Relaxed structures from a DFT study of an adlayer of SiH3 on Si-terminated CoSi2(111)

They can include metastable forms and reference structures, such as a clean host or a free molecule. Learned potentials proposed many of the starting structures, and made any amorphous part.

A slab (Co36H12Si76), relaxed in rev-vdW-DF2 with the first 54 atoms held:
124
Lattice="11.3475 0 0 -5.6737 9.8272 0 0 0 27.5" pbc="T T F"
Si 0 2.184 6
Si 3.783 2.184 6
Si 7.565 2.184 6
Si -1.891 5.46 6
Si 1.891 5.46 6
Si 5.674 5.46 6
Si -3.782 8.735 6
Si 0 8.735 6
Si 3.783 8.735 6
Co 1.891 1.092 6.772
Co 5.674 1.092 6.772
Co 9.456 1.092 6.772
Co 0 4.368 6.772
Co 3.783 4.368 6.772
Co 7.565 4.368 6.772
Co -1.891 7.643 6.772
Co 1.891 7.643 6.772
Co 5.674 7.643 6.772
Si 0 0 7.544
Si 3.783 0 7.544
Si 7.565 0 7.544
Si -1.891 3.276 7.544
Si 1.891 3.276 7.544
Si 5.674 3.276 7.544
Si -3.783 6.552 7.544
Si 0 6.552 7.544
Si 3.783 6.552 7.544
Si 1.891 1.092 9.088
Si 5.674 1.092 9.088
Si 9.456 1.092 9.088
Si 0 4.368 9.088
Si 3.783 4.368 9.088
Si 7.565 4.368 9.088
Si -1.891 7.643 9.088
Si 1.891 7.643 9.088
Si 5.674 7.643 9.088
Co 0 0 9.861
Co 3.783 0 9.861
Co 7.565 0 9.861
Co -1.891 3.276 9.861
Co 1.891 3.276 9.861
Co 5.674 3.276 9.861
Co -3.783 6.552 9.861
Co 0 6.552 9.861
Co 3.783 6.552 9.861
Si 0 2.184 10.633
Si 3.783 2.184 10.633
Si 7.565 2.184 10.633
Si -1.891 5.46 10.633
Si 1.891 5.46 10.633
Si 5.674 5.46 10.633
Si -3.782 8.735 10.633
Si 0 8.735 10.633
Si 3.783 8.735 10.633
Si -1.874 3.276 12.189
Si 1.9 3.28 12.181
Si 5.682 3.261 12.183
Si 0.003 6.537 12.185
Si 3.801 6.544 12.182
Si -3.764 6.552 12.184
Si -1.867 9.809 12.184
Si 1.893 9.824 12.189
Si 5.682 9.81 12.19
Co 0.02 2.17 12.932
Co 3.783 2.17 12.926
Co 7.579 2.192 12.945
Co 5.699 5.444 12.929
Co 1.903 5.47 12.934
Co -3.759 8.735 12.947
Co 3.778 8.723 12.942
Co -1.889 5.46 12.968
Co 0.013 8.707 12.959
Si 1.895 1.087 13.733
Si 5.679 1.083 13.69
Si 9.465 1.09 13.705
Si 0.012 4.363 13.7
Si 3.793 4.361 13.686
Si 7.571 4.365 13.747
Si 5.684 7.636 13.69
Si -1.882 7.639 13.756
Si 1.895 7.635 13.753
Si 0.02 2.174 15.23
Si 3.745 2.172 15.213
Si 7.551 2.214 15.248
Si 5.675 5.432 15.217
Si 1.919 5.465 15.222
Si 3.757 8.724 15.233
Si -3.78 8.758 15.239
Si -1.899 5.455 15.271
Si 0.018 8.7 15.265
Co 5.66 1.075 15.98
Co 9.45 1.098 16.014
Co 0.012 4.368 15.999
Co 3.788 4.351 15.991
Co 5.669 7.646 15.988
Co 1.881 1.085 16.155
Co 7.554 4.381 16.174
Co -1.903 7.643 16.171
Co 1.895 7.631 16.182
Si 3.813 0.031 16.628
Si 7.558 0.052 16.643
Si 3.838 6.511 16.642
Si 7.507 6.59 16.613
Si 5.604 3.209 16.716
Si -1.844 3.264 16.653
Si 1.894 3.32 16.661
Si 0.028 6.493 16.729
Si 5.618 9.803 16.655
Si 7.147 4.235 18.392
Si -1.687 7.311 18.39
Si 1.872 1.096 18.514
H 5.835 3.236 18.451
H -0.254 6.523 18.479
Si 2.19 7.745 18.527
H 3.494 8.363 18.956
H 0.664 1.767 19.113
H 3.067 1.779 19.131
H -2.41 6.198 19.103
H -3.797 9.532 19.104
H 6.487 5.329 19.175
H 2.11 6.399 19.201
H 1.123 8.564 19.206
H 7.995 3.426 19.325
H -1.419 8.376 19.399

A slab (Co36H15Si77), relaxed in rev-vdW-DF2 with the first 54 atoms held:
128
Lattice="11.3475 0 0 -5.6737 9.8272 0 0 0 27.5" pbc="T T F"
Si 0 2.184 6
Si 3.783 2.184 6
Si 7.565 2.184 6
Si -1.891 5.46 6
Si 1.891 5.46 6
Si 5.674 5.46 6
Si -3.782 8.735 6
Si 0 8.735 6
Si 3.783 8.735 6
Co 1.891 1.092 6.772
Co 5.674 1.092 6.772
Co 9.456 1.092 6.772
Co 0 4.368 6.772
Co 3.783 4.368 6.772
Co 7.565 4.368 6.772
Co -1.891 7.643 6.772
Co 1.891 7.643 6.772
Co 5.674 7.643 6.772
Si 0 0 7.544
Si 3.783 0 7.544
Si 7.565 0 7.544
Si -1.891 3.276 7.544
Si 1.891 3.276 7.544
Si 5.674 3.276 7.544
Si -3.783 6.552 7.544
Si 0 6.552 7.544
Si 3.783 6.552 7.544
Si 1.891 1.092 9.088
Si 5.674 1.092 9.088
Si 9.456 1.092 9.088
Si 0 4.368 9.088
Si 3.783 4.368 9.088
Si 7.565 4.368 9.088
Si -1.891 7.643 9.088
Si 1.891 7.643 9.088
Si 5.674 7.643 9.088
Co 0 0 9.861
Co 3.783 0 9.861
Co 7.565 0 9.861
Co -1.891 3.276 9.861
Co 1.891 3.276 9.861
Co 5.674 3.276 9.861
Co -3.783 6.552 9.861
Co 0 6.552 9.861
Co 3.783 6.552 9.861
Si 0 2.184 10.633
Si 3.783 2.184 10.633
Si 7.565 2.184 10.633
Si -1.891 5.46 10.633
Si 1.891 5.46 10.633
Si 5.674 5.46 10.633
Si -3.782 8.735 10.633
Si 0 8.735 10.633
Si 3.783 8.735 10.633
Si 7.567 0.007 12.188
Si -1.88 3.273 12.188
Si 1.885 3.279 12.183
Si 5.677 3.263 12.182
Si -0.008 6.541 12.176
Si -3.78 6.566 12.176
Si 3.795 6.557 12.183
Si -1.875 9.819 12.175
Si 5.671 9.819 12.188
Co 3.775 2.171 12.932
Co -1.908 5.462 12.943
Co 1.893 5.473 12.93
Co 5.693 5.453 12.929
Co -3.766 8.75 12.942
Co 0.01 8.715 12.942
Co 0.004 2.167 12.963
Co 7.582 2.191 12.964
Co 3.773 8.741 12.965
Si 1.891 1.096 13.743
Si 5.675 1.088 13.69
Si -0.001 4.369 13.69
Si 3.784 4.368 13.671
Si 7.562 4.366 13.743
Si -1.891 7.645 13.723
Si 1.895 7.643 13.742
Si 5.679 7.645 13.689
Si 9.457 1.093 13.763
Si 3.741 2.2 15.216
Si 5.673 5.434 15.214
Si -1.93 5.474 15.224
Si 1.902 5.489 15.215
Si -0.002 8.712 15.223
Si -3.769 8.762 15.224
Si 0.013 2.187 15.266
Si 7.547 2.211 15.267
Si 3.758 8.724 15.268
Co 5.655 1.086 15.986
Co -0.018 4.387 15.985
Co 3.771 4.376 15.96
Co 5.678 7.65 15.984
Co -1.901 7.651 16.14
Co 1.889 1.098 16.187
Co 9.445 1.099 16.18
Co 7.55 4.383 16.186
Co 1.873 7.644 16.184
Si 3.821 0.019 16.616
Si 7.502 0.03 16.626
Si -1.855 3.317 16.629
Si -0.025 6.509 16.615
Si 7.52 6.595 16.614
Si 5.669 9.778 16.625
Si 5.582 3.226 16.722
Si 1.873 3.382 16.723
Si 3.861 6.518 16.721
Si 2.123 1.533 18.394
Si 7.053 4.37 18.392
Si 2.133 7.225 18.391
Si 9.444 1.1 18.52
H 1.794 3.15 18.468
H 5.825 3.267 18.465
H 3.702 6.716 18.465
Si -1.905 7.649 18.476
H 3.47 1.659 19.044
H 6.263 5.468 19.041
H 1.576 5.993 19.042
H -2.161 6.296 19.104
H -0.607 8.103 19.109
H -2.948 8.545 19.106
H 8.075 1.141 19.154
H -1.181 2.264 19.154
H 4.419 9.719 19.151
H 1.146 1.103 19.438
H 7.916 3.743 19.438
H 2.242 8.289 19.434

A slab (Co36H15Si77), relaxed in rev-vdW-DF2 with the first 54 atoms held:
128
Lattice="11.3475 0 0 -5.6737 9.8272 0 0 0 27.5" pbc="T T F"
Si 0 2.184 6
Si 3.783 2.184 6
Si 7.565 2.184 6
Si -1.891 5.46 6
Si 1.891 5.46 6
Si 5.674 5.46 6
Si -3.782 8.735 6
Si 0 8.735 6
Si 3.783 8.735 6
Co 1.891 1.092 6.772
Co 5.674 1.092 6.772
Co 9.456 1.092 6.772
Co 0 4.368 6.772
Co 3.783 4.368 6.772
Co 7.565 4.368 6.772
Co -1.891 7.643 6.772
Co 1.891 7.643 6.772
Co 5.674 7.643 6.772
Si 0 0 7.544
Si 3.783 0 7.544
Si 7.565 0 7.544
Si -1.891 3.276 7.544
Si 1.891 3.276 7.544
Si 5.674 3.276 7.544
Si -3.783 6.552 7.544
Si 0 6.552 7.544
Si 3.783 6.552 7.544
Si 1.891 1.092 9.088
Si 5.674 1.092 9.088
Si 9.456 1.092 9.088
Si 0 4.368 9.088
Si 3.783 4.368 9.088
Si 7.565 4.368 9.088
Si -1.891 7.643 9.088
Si 1.891 7.643 9.088
Si 5.674 7.643 9.088
Co 0 0 9.861
Co 3.783 0 9.861
Co 7.565 0 9.861
Co -1.891 3.276 9.861
Co 1.891 3.276 9.861
Co 5.674 3.276 9.861
Co -3.783 6.552 9.861
Co 0 6.552 9.861
Co 3.783 6.552 9.861
Si 0 2.184 10.633
Si 3.783 2.184 10.633
Si 7.565 2.184 10.633
Si -1.891 5.46 10.633
Si 1.891 5.46 10.633
Si 5.674 5.46 10.633
Si -3.782 8.735 10.633
Si 0 8.735 10.633
Si 3.783 8.735 10.633
Si 7.567 0.006 12.188
Si -1.879 3.272 12.187
Si 1.885 3.278 12.183
Si 5.678 3.262 12.182
Si -0.008 6.541 12.176
Si -3.779 6.565 12.176
Si 3.796 6.556 12.184
Si -1.875 9.819 12.176
Si 5.672 9.819 12.188
Co 3.775 2.171 12.931
Co -1.907 5.461 12.943
Co 1.893 5.473 12.93
Co 5.693 5.452 12.928
Co -3.765 8.749 12.942
Co 0.01 8.714 12.942
Co 0.005 2.166 12.963
Co 7.582 2.191 12.963
Co 3.774 8.741 12.964
Si 1.891 1.095 13.742
Si 5.675 1.087 13.69
Si 0 4.368 13.69
Si 3.785 4.367 13.672
Si 7.562 4.365 13.742
Si -1.891 7.644 13.723
Si 1.895 7.642 13.742
Si 5.679 7.644 13.689
Si 9.457 1.092 13.763
Si 3.741 2.199 15.216
Si 5.673 5.433 15.213
Si -1.929 5.473 15.224
Si 1.903 5.488 15.215
Si -0.002 8.711 15.223
Si -3.769 8.761 15.223
Si 0.013 2.186 15.266
Si 7.548 2.21 15.266
Si 3.758 8.723 15.267
Co 5.655 1.085 15.986
Co -0.017 4.385 15.986
Co 3.772 4.375 15.962
Co 5.678 7.649 15.984
Co -1.901 7.649 16.14
Co 1.89 1.097 16.187
Co 9.445 1.098 16.18
Co 7.55 4.382 16.185
Co 1.874 7.642 16.183
Si 3.821 0.018 16.615
Si 7.502 0.029 16.626
Si -1.855 3.316 16.628
Si -0.025 6.508 16.614
Si 7.52 6.594 16.613
Si 5.669 9.776 16.625
Si 5.582 3.225 16.721
Si 1.873 3.38 16.722
Si 3.861 6.517 16.721
Si 2.121 1.528 18.396
Si 7.06 4.366 18.394
Si 2.131 7.23 18.393
Si 9.448 1.099 18.522
H 1.798 3.144 18.473
H 5.829 3.267 18.468
H 3.697 6.713 18.47
Si -1.905 7.646 18.476
H 3.468 1.643 19.048
H 6.278 5.468 19.048
H 1.566 6.003 19.048
H -2.17 6.293 19.102
H -0.605 8.091 19.109
H -2.945 8.548 19.105
H 4.421 9.715 19.15
H 8.079 1.143 19.156
H -1.173 2.261 19.154
H 1.142 1.092 19.436
H 7.929 3.738 19.434
H 2.24 8.298 19.431

A slab (Co36H15Si77), relaxed in rev-vdW-DF2 with the first 54 atoms held:
128
Lattice="11.3475 0 0 -5.6737 9.8272 0 0 0 27.5" pbc="T T F"
Si 0 2.184 6
Si 3.783 2.184 6
Si 7.565 2.184 6
Si -1.891 5.46 6
Si 1.891 5.46 6
Si 5.674 5.46 6
Si -3.782 8.735 6
Si 0 8.735 6
Si 3.783 8.735 6
Co 1.891 1.092 6.772
Co 5.674 1.092 6.772
Co 9.456 1.092 6.772
Co 0 4.368 6.772
Co 3.783 4.368 6.772
Co 7.565 4.368 6.772
Co -1.891 7.643 6.772
Co 1.891 7.643 6.772
Co 5.674 7.643 6.772
Si 0 0 7.544
Si 3.783 0 7.544
Si 7.565 0 7.544
Si -1.891 3.276 7.544
Si 1.891 3.276 7.544
Si 5.674 3.276 7.544
Si -3.783 6.552 7.544
Si 0 6.552 7.544
Si 3.783 6.552 7.544
Si 1.891 1.092 9.088
Si 5.674 1.092 9.088
Si 9.456 1.092 9.088
Si 0 4.368 9.088
Si 3.783 4.368 9.088
Si 7.565 4.368 9.088
Si -1.891 7.643 9.088
Si 1.891 7.643 9.088
Si 5.674 7.643 9.088
Co 0 0 9.861
Co 3.783 0 9.861
Co 7.565 0 9.861
Co -1.891 3.276 9.861
Co 1.891 3.276 9.861
Co 5.674 3.276 9.861
Co -3.783 6.552 9.861
Co 0 6.552 9.861
Co 3.783 6.552 9.861
Si 0 2.184 10.633
Si 3.783 2.184 10.633
Si 7.565 2.184 10.633
Si -1.891 5.46 10.633
Si 1.891 5.46 10.633
Si 5.674 5.46 10.633
Si -3.782 8.735 10.633
Si 0 8.735 10.633
Si 3.783 8.735 10.633
Si 7.569 0.002 12.189
Si -1.877 3.274 12.186
Si 1.881 3.279 12.182
Si 5.671 3.264 12.179
Si -0.009 6.543 12.177
Si -3.782 6.568 12.176
Si 3.795 6.559 12.183
Si -1.881 9.82 12.175
Si 5.676 9.819 12.189
Co 3.766 2.172 12.932
Co 7.577 2.191 12.946
Co -1.909 5.466 12.942
Co 1.893 5.475 12.929
Co 5.69 5.455 12.926
Co 0.007 8.715 12.942
Co 0.007 2.166 12.965
Co -3.767 8.749 12.955
Co 3.78 8.741 12.976
Si 5.671 1.089 13.681
Si 9.457 1.093 13.75
Si -0.003 4.369 13.684
Si 3.782 4.373 13.67
Si 7.561 4.369 13.736
Si -1.893 7.646 13.732
Si 1.897 7.647 13.742
Si 5.679 7.644 13.697
Si 1.887 1.093 13.756
Si 3.74 2.21 15.211
Si 7.55 2.206 15.232
Si 5.686 5.444 15.212
Si -1.941 5.482 15.227
Si 1.893 5.496 15.213
Si -3.771 8.746 15.242
Si 0 8.712 15.221
Si 0.019 2.172 15.27
Si 3.768 8.734 15.291
Co 5.655 1.096 15.978
Co -0.025 4.384 15.971
Co 3.765 4.386 15.963
Co 5.681 7.641 15.992
Co 9.427 1.112 16.15
Co 1.889 1.1 16.196
Co 7.547 4.367 16.176
Co -1.902 7.649 16.16
Co 1.869 7.647 16.181
Si 3.818 0.024 16.59
Si 7.492 0.035 16.627
Si -1.868 3.323 16.594
Si 5.59 3.26 16.625
Si -0.031 6.503 16.615
Si 1.857 3.391 16.712
Si 3.855 6.524 16.721
Si 7.512 6.573 16.671
Si 5.678 9.763 16.732
Si 9.768 1.053 18.367
Si 2.278 1.588 18.37
H 1.822 3.2 18.433
Si 2.101 7.209 18.385
H 5.364 9.81 18.449
Si 7.489 4.093 18.514
H 3.672 6.683 18.457
Si -1.774 7.855 18.495
H 3.648 1.854 18.917
H 7.409 2.632 18.913
H 1.535 5.979 19.031
H -0.447 8.394 18.986
H -0.899 2.156 19.121
H -2.793 8.809 19.091
H 6.325 4.758 19.202
H -2.644 4.582 19.251
H -1.98 6.596 19.28
H 8.922 0.312 19.351
H 2.236 8.251 19.446
H 1.393 1.137 19.485

A slab (Co36H15Si77), relaxed in rev-vdW-DF2 with the first 54 atoms held:
128
Lattice="11.3475 0 0 -5.6737 9.8272 0 0 0 27.5" pbc="T T F"
Si 0 2.184 6
Si 3.783 2.184 6
Si 7.565 2.184 6
Si -1.891 5.46 6
Si 1.891 5.46 6
Si 5.674 5.46 6
Si -3.782 8.735 6
Si 0 8.735 6
Si 3.783 8.735 6
Co 1.891 1.092 6.772
Co 5.674 1.092 6.772
Co 9.456 1.092 6.772
Co 0 4.368 6.772
Co 3.783 4.368 6.772
Co 7.565 4.368 6.772
Co -1.891 7.643 6.772
Co 1.891 7.643 6.772
Co 5.674 7.643 6.772
Si 0 0 7.544
Si 3.783 0 7.544
Si 7.565 0 7.544
Si -1.891 3.276 7.544
Si 1.891 3.276 7.544
Si 5.674 3.276 7.544
Si -3.783 6.552 7.544
Si 0 6.552 7.544
Si 3.783 6.552 7.544
Si 1.891 1.092 9.088
Si 5.674 1.092 9.088
Si 9.456 1.092 9.088
Si 0 4.368 9.088
Si 3.783 4.368 9.088
Si 7.565 4.368 9.088
Si -1.891 7.643 9.088
Si 1.891 7.643 9.088
Si 5.674 7.643 9.088
Co 0 0 9.861
Co 3.783 0 9.861
Co 7.565 0 9.861
Co -1.891 3.276 9.861
Co 1.891 3.276 9.861
Co 5.674 3.276 9.861
Co -3.783 6.552 9.861
Co 0 6.552 9.861
Co 3.783 6.552 9.861
Si 0 2.184 10.633
Si 3.783 2.184 10.633
Si 7.565 2.184 10.633
Si -1.891 5.46 10.633
Si 1.891 5.46 10.633
Si 5.674 5.46 10.633
Si -3.782 8.735 10.633
Si 0 8.735 10.633
Si 3.783 8.735 10.633
Si -1.878 3.272 12.184
Si 1.896 3.281 12.174
Si 5.672 3.272 12.183
Si 3.797 6.545 12.181
Si -3.782 6.568 12.177
Si -0.013 6.552 12.181
Si -1.889 9.809 12.188
Si 1.886 9.821 12.192
Si 5.674 9.804 12.184
Co 0.022 2.161 12.928
Co 3.773 2.166 12.928
Co 7.574 2.193 12.938
Co -1.909 5.466 12.943
Co 1.893 5.48 12.924
Co 5.69 5.461 12.946
Co -3.779 8.738 12.981
Co -0.007 8.718 12.975
Co 3.781 8.712 12.951
Si 5.673 1.091 13.699
Si 9.463 1.083 13.687
Si -0.001 4.364 13.653
Si 3.776 4.366 13.67
Si 7.564 4.365 13.736
Si 1.886 7.644 13.75
Si 5.673 7.639 13.741
Si 1.901 1.091 13.754
Si -1.895 7.637 13.761
Si 0.043 2.179 15.213
Si 3.758 2.204 15.217
Si 7.576 2.21 15.232
Si -1.909 5.43 15.226
Si 5.651 5.437 15.233
Si 1.847 5.489 15.205
Si 3.76 8.706 15.245
Si -0.012 8.723 15.281
Si -3.778 8.766 15.269
Co -0.019 4.353 15.929
Co 5.684 1.106 15.994
Co 9.475 1.078 15.982
Co 3.754 4.378 15.959
Co 5.68 7.638 16.145
Co 1.908 1.097 16.209
Co 7.553 4.366 16.167
Co -1.915 7.622 16.182
Co 1.882 7.646 16.171
Si 11.313 0.018 16.612
Si 7.583 0.075 16.642
Si 5.595 3.259 16.646
Si 7.549 6.531 16.571
Si 3.863 0.061 16.715
Si -1.819 3.219 16.691
Si 1.874 3.383 16.69
Si -0.037 6.442 16.716
Si 3.752 6.486 16.687
Si 1.708 1.597 18.4
H 1.805 3.241 18.437
Si 7.947 4.198 18.375
H 0.207 6.504 18.441
H 4.019 6.511 18.421
Si 5.413 7.362 18.354
Si 1.394 7.671 18.354
Si -2.282 8.065 18.354
H 9.278 3.247 18.454
H -1.685 9.592 18.465
H -3.652 8.469 18.859
H 0.575 8.752 18.998
H 0.403 1.534 19.143
H -2.783 5.306 19.181
H 6.141 6.328 19.17
H 7.095 3.397 19.315
H 5.011 8.453 19.303
H 2.808 1.394 19.396
H 2.225 7.069 19.444
H -1.571 7.466 19.523

A slab (Co36H18Si78), relaxed in rev-vdW-DF2 with the first 54 atoms held:
132
Lattice="11.3475 0 0 -5.6737 9.8272 0 0 0 27.5" pbc="T T F"
Si 0 2.184 6
Si 3.783 2.184 6
Si 7.565 2.184 6
Si -1.891 5.46 6
Si 1.891 5.46 6
Si 5.674 5.46 6
Si -3.782 8.735 6
Si 0 8.735 6
Si 3.783 8.735 6
Co 1.891 1.092 6.772
Co 5.674 1.092 6.772
Co 9.456 1.092 6.772
Co 0 4.368 6.772
Co 3.783 4.368 6.772
Co 7.565 4.368 6.772
Co -1.891 7.643 6.772
Co 1.891 7.643 6.772
Co 5.674 7.643 6.772
Si 0 0 7.544
Si 3.783 0 7.544
Si 7.565 0 7.544
Si -1.891 3.276 7.544
Si 1.891 3.276 7.544
Si 5.674 3.276 7.544
Si -3.783 6.552 7.544
Si 0 6.552 7.544
Si 3.783 6.552 7.544
Si 1.891 1.092 9.088
Si 5.674 1.092 9.088
Si 9.456 1.092 9.088
Si 0 4.368 9.088
Si 3.783 4.368 9.088
Si 7.565 4.368 9.088
Si -1.891 7.643 9.088
Si 1.891 7.643 9.088
Si 5.674 7.643 9.088
Co 0 0 9.861
Co 3.783 0 9.861
Co 7.565 0 9.861
Co -1.891 3.276 9.861
Co 1.891 3.276 9.861
Co 5.674 3.276 9.861
Co -3.783 6.552 9.861
Co 0 6.552 9.861
Co 3.783 6.552 9.861
Si 0 2.184 10.633
Si 3.783 2.184 10.633
Si 7.565 2.184 10.633
Si -1.891 5.46 10.633
Si 1.891 5.46 10.633
Si 5.674 5.46 10.633
Si -3.782 8.735 10.633
Si 0 8.735 10.633
Si 3.783 8.735 10.633
Si 3.785 0.004 12.185
Si -1.895 3.288 12.173
Si 1.88 3.283 12.176
Si 5.681 3.281 12.177
Si -0.001 6.546 12.183
Si 7.545 6.545 12.172
Si 3.783 6.558 12.187
Si 1.886 9.821 12.188
Si 5.667 9.806 12.176
Co -0.02 2.167 12.913
Co 3.782 2.204 12.929
Co 7.582 2.192 12.942
Co -1.908 5.472 12.944
Co -3.779 8.723 12.936
Co 1.901 5.468 12.965
Co 5.66 5.453 12.974
Co -0.006 8.718 12.962
Co 3.777 8.732 12.98
Si 1.886 1.096 13.669
Si 5.673 1.097 13.675
Si 9.45 1.09 13.741
Si -0.008 4.362 13.663
Si 7.56 4.371 13.726
Si -1.899 7.644 13.738
Si 5.675 7.643 13.729
Si 3.768 4.375 13.754
Si 1.884 7.639 13.756
Si -0.027 2.169 15.184
Si 3.755 2.227 15.206
Si 7.596 2.219 15.225
Si -1.901 5.456 15.217
Si -3.776 8.768 15.212
Si 1.862 5.444 15.269
Si 5.635 5.446 15.258
Si -0.048 8.723 15.255
Si 3.778 8.738 15.27
Co -0.029 4.354 15.944
Co 1.885 1.109 15.965
Co 5.676 1.118 15.96
Co 5.686 7.658 16.127
Co 9.448 1.095 16.188
Co 3.763 4.368 16.207
Co 7.559 4.387 16.152
Co 1.879 7.647 16.16
Co -1.917 7.659 16.171
Si 7.506 0.037 16.55
Si -3.787 6.561 16.539
Si 0.061 0.046 16.631
Si 5.679 3.233 16.618
Si 3.8 0.125 16.691
Si 1.772 3.243 16.703
Si -1.828 3.286 16.712
Si -0.05 6.462 16.716
Si 3.762 6.56 16.697
Si 5.527 7.301 18.332
Si 1.41 7.668 18.345
Si -2.28 8.142 18.338
Si 3.502 3.82 18.388
Si 7.96 4.407 18.367
H 0.163 6.522 18.402
H 4.008 6.709 18.425
H -1.804 9.726 18.439
Si 9.287 0.854 18.49
H 1.926 3.356 18.468
H 9.315 3.513 18.493
H -3.656 8.436 18.876
H 3.391 9.239 18.922
H 4.035 2.548 18.983
H 6.076 6.054 18.984
H 0.617 8.754 19.007
H 8.112 1.538 19.133
H -2.739 5.583 19.052
H 10.481 1.293 19.302
H 7.097 3.748 19.396
H 2.168 6.963 19.425
H 5.421 8.307 19.425
H 3.439 4.838 19.485
H -1.49 7.615 19.491

A slab (Co36H18Si78), relaxed in rev-vdW-DF2 with the first 54 atoms held:
132
Lattice="11.3475 0 0 -5.6737 9.8272 0 0 0 27.5" pbc="T T F"
Si 0 2.184 6
Si 3.783 2.184 6
Si 7.565 2.184 6
Si -1.891 5.46 6
Si 1.891 5.46 6
Si 5.674 5.46 6
Si -3.782 8.735 6
Si 0 8.735 6
Si 3.783 8.735 6
Co 1.891 1.092 6.772
Co 5.674 1.092 6.772
Co 9.456 1.092 6.772
Co 0 4.368 6.772
Co 3.783 4.368 6.772
Co 7.565 4.368 6.772
Co -1.891 7.643 6.772
Co 1.891 7.643 6.772
Co 5.674 7.643 6.772
Si 0 0 7.544
Si 3.783 0 7.544
Si 7.565 0 7.544
Si -1.891 3.276 7.544
Si 1.891 3.276 7.544
Si 5.674 3.276 7.544
Si -3.783 6.552 7.544
Si 0 6.552 7.544
Si 3.783 6.552 7.544
Si 1.891 1.092 9.088
Si 5.674 1.092 9.088
Si 9.456 1.092 9.088
Si 0 4.368 9.088
Si 3.783 4.368 9.088
Si 7.565 4.368 9.088
Si -1.891 7.643 9.088
Si 1.891 7.643 9.088
Si 5.674 7.643 9.088
Co 0 0 9.861
Co 3.783 0 9.861
Co 7.565 0 9.861
Co -1.891 3.276 9.861
Co 1.891 3.276 9.861
Co 5.674 3.276 9.861
Co -3.783 6.552 9.861
Co 0 6.552 9.861
Co 3.783 6.552 9.861
Si 0 2.184 10.633
Si 3.783 2.184 10.633
Si 7.565 2.184 10.633
Si -1.891 5.46 10.633
Si 1.891 5.46 10.633
Si 5.674 5.46 10.633
Si -3.782 8.735 10.633
Si 0 8.735 10.633
Si 3.783 8.735 10.633
Si 3.785 0.001 12.184
Si 7.559 -0.001 12.187
Si -1.897 3.288 12.174
Si 1.877 3.285 12.176
Si 5.681 3.283 12.179
Si -0.005 6.549 12.182
Si 7.548 6.546 12.172
Si 3.785 6.561 12.187
Si 5.664 9.808 12.176
Co -0.025 2.169 12.914
Co 3.779 2.201 12.923
Co 7.58 2.196 12.948
Co -3.781 8.723 12.935
Co -1.907 5.47 12.951
Co 1.897 5.474 12.954
Co 5.663 5.456 12.972
Co -0.005 8.72 12.966
Co 3.776 8.735 12.98
Si 1.884 1.094 13.665
Si 5.672 1.098 13.675
Si 9.448 1.092 13.743
Si -0.006 4.364 13.665
Si 3.768 4.379 13.744
Si 7.557 4.375 13.734
Si -1.899 7.646 13.739
Si 5.672 7.642 13.728
Si 1.886 7.641 13.757
Si -0.022 2.175 15.185
Si 3.76 2.229 15.195
Si 7.591 2.227 15.231
Si -1.902 5.457 15.226
Si -3.778 8.764 15.21
Si 5.631 5.446 15.261
Si 1.865 5.46 15.253
Si -0.046 8.72 15.259
Si 3.779 8.74 15.27
Co 1.887 1.104 15.964
Co 5.676 1.119 15.963
Co -0.021 4.358 15.951
Co 5.681 7.661 16.123
Co 9.45 1.102 16.19
Co 3.758 4.372 16.179
Co 7.554 4.388 16.17
Co 1.887 7.648 16.166
Co -1.916 7.658 16.171
Si 7.511 0.037 16.544
Si 7.555 6.564 16.536
Si 0.055 0.047 16.627
Si 1.813 3.248 16.608
Si 5.661 3.235 16.626
Si 3.801 0.123 16.686
Si -1.824 3.29 16.717
Si -0.043 6.466 16.729
Si 3.767 6.547 16.721
Si 5.54 7.379 18.342
Si 1.405 7.707 18.349
Si -2.289 8.154 18.337
Si 8.006 4.439 18.375
H 0.165 6.542 18.411
H -1.832 9.744 18.427
Si 9.245 0.894 18.494
H -1.97 3.543 18.467
Si 3.649 3.935 18.506
H 4.058 6.673 18.459
H 3.522 2.479 18.873
H -3.673 8.458 18.854
H 3.297 9.294 18.943
H -2.639 5.61 19.012
H 0.57 8.794 18.958
H 8.074 1.622 19.091
H 6.224 6.244 19.054
H 2.492 4.626 19.183
H 10.437 1.311 19.317
H 4.839 4.417 19.287
H 7.189 3.799 19.445
H 5.341 8.43 19.38
H 2.17 7.057 19.453
H -1.508 7.645 19.503
